Relaxed crystal structures

HfSn(BO3)2 (R-3), relaxed in r2SCAN:
{"group": "R-3", "cell": {"a": 5.029, "c": 16.496}, "sites": [["Sn", "3a", 0, 0, 0], ["Hf", "3b", 0, 0, 0.5], ["B", "6c", 0, 0, 0.2401], ["O", "18f", 0.2421, -0.0544, 0.2409]]}

PbSn(BO3)2 (R-3c), relaxed in r2SCAN:
{"group": "R-3c", "cell": {"a": 4.968, "c": 34.068}, "sites": [["Pb", "6a", 0, 0, 0.25], ["Sn", "6b", 0, 0, 0], ["B", "12c", 0, 0, 0.1328], ["O", "36f", 0.2491, -0.0487, 0.1313]]}

BaSn(BO3)2 (P63/m), relaxed in r2SCAN:
{"group": "P6_3/m", "cell": {"a": 5.031, "c": 11.779}, "sites": [["Ba", "2c", "1/3", "2/3", 0.25], ["Sn", "2b", 0, 0, 0], ["B", "4f", "2/3", "1/3", 0.0964], ["O", "12i", -0.0977, 0.2698, 0.1026]]}

CaSn(BO3)2 (P63/m), relaxed in r2SCAN:
{"group": "P6_3/m", "cell": {"a": 4.845, "c": 10.956}, "sites": [["Ca", "2c", "1/3", "2/3", 0.25], ["Sn", "2b", 0, 0, 0], ["B", "4f", "2/3", "1/3", 0.1058], ["O", "12i", -0.0632, 0.3079, 0.1105]]}

PbSn(BO3)2 (P-31c), relaxed in r2SCAN:
{"group": "P-31c", "cell": {"a": 4.976, "c": 11.333}, "sites": [["Pb", "2c", "1/3", "2/3", 0.25], ["Sn", "2b", 0, 0, 0], ["B", "4f", "2/3", "1/3", 0.1008], ["O", "12i", -0.0844, 0.2852, 0.1058]]}
